Relaxed structures from a DFT study of Li on Zn's site next to Si on Ga's site in InGaZnO4 (P2/m)

They can include metastable forms and reference structures, such as a clean host or a free molecule. Learned potentials proposed many of the starting structures, and made any amorphous part.

A periodic cell (Ga23In24LiO96SiZn23, charge +1, net moment 1 μB), relaxed in HSEsol:
168
Lattice="-9.4319 3.2695 -8.5301 -1.9852 -9.8084 8.5301 -7.6937 6.5389 8.5301" pbc="T T T"
O -11.328 4.868 -5.402
O -8.556 3.252 -5.274
In -7.572 1.631 -4.259
In -10.42 -0.022 -4.183
In -10.404 3.281 -4.18
O -6.601 0.006 -3.248
O -12.325 3.303 -3.247
O -9.486 -1.656 -3.118
O -9.473 1.639 -3.113
Zn -12.35 -0.009 -1.276
Zn -6.659 0.005 -1.287
Zn -12.379 3.302 -1.272
Zn -6.638 3.279 -1.312
Zn -12.375 6.51 -1.311
Ga -9.497 -1.649 -1.19
Ga -9.495 1.643 -1.187
Ga -3.775 1.646 -1.222
Ga -9.483 4.916 -1.21
Ga -15.184 8.092 -1.235
O -13.585 4.899 -1.097
O -10.397 -3.296 -1.013
O -10.393 -0.003 -1.023
O -4.688 0.004 -1.006
O -10.411 3.288 -1.033
O -7.655 -1.637 -0.9
O -13.352 1.642 -0.928
O -7.649 1.647 -0.894
O -3.637 -1.638 0.831
O -9.486 -4.938 0.915
O -9.487 -1.638 0.914
O -9.484 1.645 0.909
O -3.759 1.639 0.917
O -9.473 4.907 0.906
O -15.206 8.106 0.859
O -12.449 -3.278 1.026
O -6.732 -3.281 1.021
O -1.05 -0.068 0.953
O -12.456 0.017 1.028
O -6.727 -0.008 1.041
O -12.475 3.324 0.964
O -6.733 3.28 1.032
O -12.467 6.477 0.963
O -15.166 4.905 1.104
Ga -7.642 -4.926 1.21
Ga -13.354 -1.636 1.211
Ga -7.646 -1.646 1.208
Ga -7.637 1.641 1.205
Ga -13.363 1.658 1.207
Zn -10.482 -6.587 1.284
Zn -10.487 -3.288 1.294
Zn -4.763 -3.26 1.289
Zn -10.489 0.005 1.317
Zn -4.753 -0.011 1.267
Zn -10.496 3.283 1.305
Zn -16.204 6.496 1.339
Ga -1.889 -1.65 1.439
Ga -13.381 4.906 1.367
O -7.64 -4.909 3.139
O -7.654 -1.655 3.137
O -13.351 -1.639 3.143
O -7.636 1.633 3.138
O -13.365 1.655 3.131
O -7.642 4.938 3.123
O -13.361 8.145 3.127
O -4.795 -0.019 3.245
O -13.316 4.901 3.243
O -10.518 -3.267 3.263
O -4.808 -3.222 3.26
O -1.935 -1.628 3.27
O -10.508 0.015 3.284
O -16.234 3.256 3.322
O -10.544 3.264 3.266
O -4.823 3.257 3.261
O -16.255 6.541 3.312
O -10.535 6.535 3.26
In -6.702 -6.541 4.243
In -9.551 -4.907 4.241
In -3.84 -4.898 4.213
In -12.408 0.002 4.247
In -6.715 -0.019 4.177
In -3.809 1.63 4.188
In -6.73 3.297 4.215
In -9.547 4.894 4.249
In -12.4 -3.266 4.254
In -6.702 -3.273 4.262
In -15.263 -1.642 4.257
In -9.557 -1.632 4.283
In -15.266 1.626 4.298
In -9.545 1.652 4.307
In -12.404 3.252 4.309
In -15.267 4.901 4.298
In -12.4 6.552 4.301
In -3.864 -1.628 4.35
O -8.583 -6.542 5.248
O -2.889 -6.531 5.245
O -14.293 -3.293 5.243
O -8.584 -3.276 5.254
O -2.897 -3.289 5.282
O -14.287 -0.012 5.257
O -8.55 -0.001 5.269
O -14.294 3.259 5.288
O -8.569 3.286 5.251
O -5.756 -8.165 5.382
O -11.45 -4.889 5.386
O -5.752 -4.897 5.36
O -11.47 -1.633 5.377
O -5.787 -1.595 5.39
O -17.192 1.616 5.39
O -11.472 1.625 5.39
O -5.754 1.62 5.36
O -11.453 4.908 5.398
Si -5.738 1.642 7.034
Zn -2.92 -6.536 7.214
Zn -8.62 -3.252 7.223
Zn -14.329 -0.015 7.228
Zn -8.616 0.065 7.235
Li -8.564 3.153 7.184
Zn -8.589 6.562 7.207
Ga -5.761 -4.881 7.291
Ga -11.466 -1.63 7.308
Ga -5.751 -1.581 7.313
Ga -17.187 1.601 7.315
Ga -11.452 1.632 7.322
Zn -14.355 3.253 7.252
O -9.618 4.845 7.337
Ga -11.524 4.892 7.302
O -6.526 0.228 7.416
O -6.494 3.045 7.409
O -6.661 -6.525 7.502
O -12.394 -3.267 7.499
O -6.653 -3.23 7.483
O -18.072 -0.059 7.502
O -12.376 0.002 7.52
O -12.392 3.262 7.524
O -3.921 -8.184 7.615
O -9.629 -4.894 7.614
O -3.931 -4.911 7.626
O -15.337 -1.655 7.602
O -9.62 -1.604 7.596
O -15.353 1.612 7.621
O -9.642 1.648 7.641
O -5.759 -4.88 9.441
O -11.447 -1.643 9.433
O -5.777 -1.573 9.378
O -8.709 -3.25 9.532
O -8.673 0.014 9.517
O -11.46 1.643 9.472
O -8.706 3.34 9.513
O -14.442 -0.031 9.553
Ga -3.905 -8.19 9.728
Ga -9.618 -4.886 9.726
Ga -15.346 -1.67 9.724
Ga -9.608 -1.614 9.73
Ga -9.605 1.669 9.68
Zn -6.759 -6.522 9.81
Zn -12.476 -3.271 9.82
Zn -6.756 -3.24 9.819
Zn -12.47 -0.005 9.805
Zn -6.751 0.041 9.904
O -9.621 -1.621 11.663
O -9.602 1.66 11.651
O -6.791 -3.265 11.792
O -12.515 -0.001 11.779
In -8.682 -3.263 12.783
In -11.538 -1.632 12.766
In -8.696 0.002 12.798
O -10.575 -3.261 13.777
O -7.75 -4.928 13.901

A periodic cell (Ga23In24LiO96SiZn23), relaxed in HSEsol:
168
Lattice="-9.4319 3.2695 -8.5301 -1.9852 -9.8084 8.5301 -7.6937 6.5389 8.5301" pbc="T T T"
O -11.343 4.912 -5.393
O -8.517 3.251 -5.272
In -10.43 -0.003 -4.306
In -10.415 3.259 -4.29
In -7.566 1.626 -4.244
O -12.311 3.281 -3.288
O -6.596 0.007 -3.229
O -9.492 1.635 -3.15
O -9.501 -1.631 -3.135
Zn -12.344 0.001 -1.326
Zn -6.638 0.001 -1.266
Zn -12.371 3.29 -1.315
Zn -6.636 3.274 -1.303
Zn -12.375 6.507 -1.3
Ga -9.499 -1.641 -1.211
Ga -9.501 1.642 -1.225
Ga -3.768 1.641 -1.21
Ga -9.487 4.904 -1.231
Ga -15.182 8.099 -1.228
O -13.569 4.886 -1.122
O -10.389 -3.29 -1.022
O -10.398 0.002 -1.013
O -4.67 0.003 -1.009
O -10.414 3.281 -1.035
O -7.66 -1.639 -0.908
O -13.342 1.641 -0.923
O -7.661 1.646 -0.91
O -9.482 -4.93 0.912
O -9.488 -1.636 0.915
O -3.767 -1.644 0.934
O -3.757 1.649 0.926
O -9.488 1.651 0.911
O -9.476 4.904 0.902
O -15.197 8.107 0.865
O -12.444 -3.257 1.018
O -6.744 -3.285 1.016
O -12.455 0.024 1.043
O -6.743 -0.003 1.027
O -1.01 0.004 1.04
O -12.467 3.323 0.969
O -6.738 3.278 1.027
O -12.462 6.472 0.964
O -15.143 4.889 1.071
Ga -7.644 -4.928 1.216
Ga -1.904 -1.656 1.157
Ga -13.348 -1.622 1.212
Ga -7.65 -1.646 1.206
Ga -7.65 1.642 1.206
Ga -13.357 1.664 1.206
Zn -10.477 -6.582 1.284
Zn -10.485 -3.283 1.296
Zn -4.777 -3.277 1.299
Zn -10.487 0.01 1.305
Zn -4.767 0 1.274
Zn -10.495 3.282 1.315
Zn -16.185 6.482 1.329
Ga -13.367 4.898 1.387
O -7.64 -4.91 3.146
O -7.651 -1.656 3.138
O -13.352 -1.636 3.146
O -1.934 -1.63 3.132
O -7.636 1.629 3.138
O -13.365 1.663 3.136
O -7.646 4.936 3.13
O -13.35 8.135 3.137
O -10.518 -3.268 3.266
O -4.83 -3.261 3.272
O -10.504 0.014 3.279
O -4.818 0.014 3.253
O -16.231 3.261 3.324
O -10.543 3.268 3.278
O -4.828 3.265 3.264
O -13.317 4.901 3.257
O -16.212 6.531 3.308
O -10.533 6.528 3.275
In -6.7 -6.547 4.244
In -3.84 -4.907 4.232
In -3.836 -1.63 4.238
In -12.407 0.005 4.239
In -6.715 -0.02 4.194
In -3.813 1.637 4.203
In -6.734 3.295 4.224
In -9.552 -4.911 4.254
In -12.401 -3.268 4.268
In -6.701 -3.275 4.278
In -15.265 -1.638 4.259
In -9.556 -1.633 4.276
In -15.264 1.63 4.297
In -9.542 1.652 4.309
In -12.398 3.258 4.337
In -15.268 4.902 4.324
In -9.549 4.89 4.303
In -12.393 6.543 4.333
O -2.88 -3.27 5.24
O -8.574 -6.543 5.259
O -2.89 -6.538 5.261
O -14.299 -3.283 5.254
O -8.586 -3.275 5.26
O -14.286 -0.01 5.256
O -8.552 -0.009 5.273
O -14.297 3.256 5.299
O -8.563 3.271 5.259
O -5.753 -8.16 5.389
O -11.461 -4.913 5.368
O -5.756 -4.907 5.372
O -11.469 -1.632 5.375
O -5.764 -1.599 5.377
O -17.186 1.618 5.391
O -11.47 1.612 5.39
O -5.76 1.628 5.368
O -11.449 4.905 5.415
Si -5.733 1.645 7.044
Zn -2.92 -6.542 7.229
Zn -8.622 -3.253 7.23
Zn -14.328 -0.015 7.227
Zn -8.615 0.071 7.24
Li -8.646 3.243 7.205
Zn -8.629 6.494 7.23
Ga -5.758 -4.882 7.298
Ga -11.466 -1.635 7.308
Ga -5.738 -1.58 7.296
Ga -17.188 1.598 7.319
Ga -11.453 1.632 7.329
Zn -14.334 3.255 7.268
Ga -11.434 4.893 7.344
O -6.521 0.223 7.408
O -6.477 3.052 7.42
O -6.659 -6.524 7.514
O -12.39 -3.275 7.486
O -6.65 -3.226 7.479
O -18.074 -0.059 7.499
O -12.377 -0.005 7.521
O -12.372 3.263 7.51
O -3.917 -8.184 7.619
O -9.635 -4.897 7.606
O -3.924 -4.893 7.616
O -15.331 -1.653 7.608
O -9.622 -1.606 7.596
O -15.349 1.608 7.62
O -9.644 1.648 7.641
O -9.619 4.888 7.653
O -5.754 -4.875 9.439
O -11.448 -1.654 9.436
O -5.772 -1.574 9.377
O -8.709 -3.259 9.53
O -8.666 -0.004 9.511
O -11.462 1.628 9.473
O -14.441 -0.033 9.565
O -8.672 3.262 9.606
Ga -3.899 -8.175 9.732
Ga -9.625 -4.89 9.735
Ga -15.343 -1.674 9.736
Ga -9.608 -1.622 9.736
Ga -9.603 1.649 9.687
Zn -6.759 -6.521 9.814
Zn -12.472 -3.281 9.84
Zn -6.754 -3.235 9.82
Zn -12.468 -0.013 9.814
Zn -6.745 0.041 9.907
O -9.618 -1.625 11.667
O -9.621 1.613 11.659
O -6.794 -3.262 11.791
O -12.511 -0.012 11.787
In -8.685 -3.265 12.793
In -11.535 -1.639 12.783
In -8.695 0.001 12.813
O -10.567 -3.258 13.788
O -7.745 -4.925 13.904
